Relaxed structures from a DFT study of the reaction B-C + H2O → B-OH + H-C of one molecule with one B-C bond in amorphous SiBCN with 8% H (modelled as Si28B24N54C8H10)

They can include metastable forms, forms that only their symmetry keeps from distorting, and reference structures, such as a clean host or a free molecule. Many lattices were held, and may come from another functional. Learned potentials proposed many of the starting structures, and made any amorphous part.

A cell of the film with the gas or its products, at a minimum along the reaction's path (24 B, 8 C, 12 H, 54 N, 1 O and 28 Si atoms), relaxed in r2SCAN+rVV10:
127
Lattice="10.8707 -0.2289 -0.0519 -0.2231 10.5665 0.1916 -0.0563 0.1841 11.2328" pbc="T T T"
H 7.151 0.117 0.099
H 8.934 4.238 0.08
N 10.818 -0.011 0.34
Si 5.004 7.078 0.45
N 2.246 1.009 0.627
N 3.319 4.285 0.624
H 2.567 3.615 0.718
Si 8.493 2.104 0.804
N 9.212 3.649 0.866
B 0.862 1.192 0.972
N 6.697 7.337 0.991
N 8.72 8.872 1.066
B 9.371 10.199 1.185
Si 5.69 2.973 1.53
N 3.869 6.797 1.643
N 9.014 0.718 1.719
N 6.975 1.921 1.673
N 4.189 10.116 1.703
Si 3.282 0.811 1.971
N 0.606 2.098 2.041
Si 3.938 5.097 2.037
B 9.32 4.25 2.185
Si 7.103 5.936 2.219
Si 7.588 8.42 2.334
N 4.339 2.163 2.506
C 5.797 4.595 2.467
N 8.7 5.459 2.56
Si 7.635 0.797 2.759
N 6.763 9.775 2.9
B 0.489 3.14 3.032
B 0.652 1.075 3.128
Si 5.062 9.641 3.127
N 10.058 3.518 3.198
Si 3.23 7.146 3.184
H 0.925 7.521 3.278
C 2.071 0.477 3.42
N 2.828 5.372 3.359
N 1.8 8.001 3.502
C 7.374 7.17 3.63
N 4.557 8.153 3.796
N 10.501 0.878 4.083
B 8.53 6.072 4.106
N 5.213 0.199 4.201
N 7.913 1.744 4.196
Si 4.762 1.81 4.196
B 2.333 1.841 4.321
Si 9.509 2.339 4.294
C 1.497 3.138 4.295
B 2.511 4.368 4.424
Si 6.24 4.482 4.425
Si 1.603 9.387 4.486
Si 5.853 7.381 4.632
N 5.233 5.813 4.885
H 10.44 5.834 4.946
N 9.767 6.599 4.857
N 7.838 4.96 4.98
N -0.025 9.461 5.125
B 0.122 0.297 5.261
N 3.409 1.758 5.293
C 5.774 2.871 5.283
H 5.06 10.299 5.301
B 7.103 1.988 5.41
N 3.276 4.489 5.629
B 0.667 2.509 5.684
B 4.055 5.74 5.673
N 10.168 2.788 5.84
Si 10.198 7.886 5.927
N 2.562 9.372 5.92
Si 2.858 0.447 6.289
N 6.104 8.04 6.256
C 0.991 1.084 6.398
Si 4.324 3.434 6.507
B 7.957 5.11 6.451
N 7.751 1.408 6.581
B 7.503 7.672 6.603
N 8.668 8.535 6.706
H 0.281 4.463 6.828
H 1.801 4.766 6.758
C 3.705 6.751 6.763
N 0.695 7.575 6.965
Si 2.397 8.004 7.02
Si 9.093 2.488 7.115
B 5.048 7.484 7.077
N 7.658 6.35 7.208
N 8.14 3.924 7.311
O 1.033 4.748 7.376
N 5.242 4.657 7.445
H 0.584 6.631 7.364
N 3.957 0.21 7.603
B 7.21 1.106 7.883
N 3.55 2.76 7.941
B 4.305 5.708 8.096
Si 0.36 0.719 8.156
Si 6.629 3.95 8.162
Si 8.599 9.227 8.319
N 9.937 1.692 8.482
N 5.202 7.116 8.549
N 8.006 0.121 8.618
Si 4.568 1.51 8.555
C 6.289 2.136 8.64
N 2.964 8.588 8.628
N 10.208 9.575 8.707
B 2.767 10.046 8.693
Si 6.989 6.635 8.804
H -0.024 9.014 8.84
B 2.934 3.669 8.917
N 1.841 0.282 9.06
N 3.424 5.021 9.218
B 8.779 1.205 9.296
B 4.173 8.086 9.262
N 6.972 5.068 9.514
N 7.793 8.052 9.474
N 2.064 2.949 9.806
N 4.196 0.869 10.148
B 6.733 2.407 10.123
Si 2.515 1.337 10.225
N 8.092 1.953 10.383
H 1.501 3.492 10.45
B 6.014 4.752 10.543
B 3.759 5.071 10.625
N 4.463 8.513 10.615
N 5.935 3.374 10.998
N 5.048 5.749 10.963
Si 7.444 8.689 11.068
N 6.379 10.051 11.179
H 0.106 10.273 11.215
Si 4.68 10.139 11.262

A cell of the film with the gas or its products, at a minimum along the reaction's path (24 B, 8 C, 12 H, 54 N, 1 O and 28 Si atoms), relaxed in r2SCAN+rVV10:
127
Lattice="10.8707 -0.2289 -0.0519 -0.2231 10.5665 0.1916 -0.0563 0.1841 11.2328" pbc="T T T"
H 8.922 4.25 0.101
H 7.164 0.095 0.202
N 10.815 -0.027 0.343
Si 5.072 7.098 0.396
N 2.234 1.037 0.638
N 3.325 4.344 0.659
Si 8.463 2.107 0.802
H 2.561 3.693 0.793
N 9.189 3.647 0.88
B 0.845 1.174 0.98
N 6.741 7.32 0.979
N 8.737 8.867 1.078
B 9.367 10.199 1.187
Si 5.666 2.974 1.542
N 3.938 6.866 1.572
N 8.986 0.719 1.699
N 6.95 1.918 1.678
N 4.19 10.136 1.697
Si 3.266 0.814 1.981
Si 4.019 5.175 2.038
N 0.552 2.026 2.075
B 9.296 4.224 2.211
Si 7.131 5.936 2.227
Si 7.608 8.414 2.344
N 4.307 2.178 2.515
C 5.821 4.602 2.473
N 8.723 5.457 2.583
Si 7.618 0.792 2.758
N 6.77 9.766 2.899
B 0.594 0.97 3.138
B 0.395 3.036 3.074
Si 3.264 7.275 3.064
Si 5.075 9.669 3.118
N 9.991 3.45 3.221
H 0.975 7.536 3.166
N 2.95 5.557 3.33
N 1.813 8.096 3.326
C 2.048 0.432 3.422
C 7.377 7.17 3.632
N 4.574 8.185 3.788
N 10.399 0.717 4.071
B 8.516 6.058 4.137
N 5.212 0.227 4.186
N 7.866 1.706 4.209
Si 4.72 1.83 4.209
B 2.286 1.751 4.335
Si 9.472 2.249 4.315
C 1.292 2.864 4.375
Si 6.244 4.477 4.439
Si 1.607 9.345 4.456
B 2.503 5.109 4.619
Si 5.867 7.409 4.633
H 10.481 5.916 4.807
H 1.551 3.749 4.927
N 5.305 5.84 4.924
N 9.712 6.581 4.913
N 7.841 4.931 4.989
O 1.335 5.716 5.047
N -0.004 9.349 5.107
B 0.063 0.169 5.251
N 3.366 1.728 5.302
C 5.754 2.867 5.295
H 5.073 10.32 5.282
B 7.063 1.96 5.42
N 3.355 4.515 5.617
B 0.531 2.29 5.72
B 4.174 5.744 5.76
N 10.11 2.67 5.867
N 2.566 9.315 5.899
H 1.217 5.65 6.005
Si 10.179 7.839 5.96
Si 2.825 0.394 6.278
N 6.118 8.069 6.268
C 0.924 0.936 6.433
Si 4.312 3.453 6.498
B 7.963 5.092 6.453
N 7.702 1.375 6.596
B 7.509 7.671 6.617
N 8.68 8.527 6.74
C 3.732 6.765 6.797
Si 2.407 7.993 7.044
Si 9.046 2.449 7.139
B 5.067 7.51 7.095
N 0.674 7.595 7.082
N 7.655 6.34 7.211
N 8.124 3.904 7.32
N 5.235 4.661 7.464
N 3.914 0.204 7.604
H 0.451 6.883 7.782
B 7.169 1.084 7.898
N 3.536 2.775 7.936
B 4.308 5.725 8.11
Si 0.32 0.659 8.196
Si 6.619 3.939 8.169
Si 8.576 9.212 8.354
Si 4.539 1.508 8.541
N 9.91 1.657 8.502
N 7.971 0.104 8.636
C 6.258 2.126 8.647
N 5.221 7.117 8.559
N 2.961 8.584 8.648
B 2.747 10.043 8.716
Si 6.994 6.618 8.812
N 10.164 9.546 8.819
B 2.958 3.676 8.934
H -0.067 8.988 8.963
N 1.818 0.272 9.091
N 3.407 5.042 9.229
B 8.746 1.187 9.313
B 4.195 8.1 9.254
N 6.982 5.05 9.522
N 7.788 8.035 9.492
N 2.072 2.963 9.815
N 4.18 0.862 10.139
B 6.7 2.395 10.13
Si 2.504 1.339 10.236
N 8.062 1.955 10.382
H 1.564 3.504 10.505
B 6.016 4.739 10.544
B 3.755 5.095 10.642
N 4.524 8.542 10.58
N 5.063 5.748 10.949
N 5.907 3.367 11.004
Si 7.464 8.689 11.081
N 6.399 10.057 11.216
H 0.096 10.252 11.22
Si 4.698 10.156 11.262
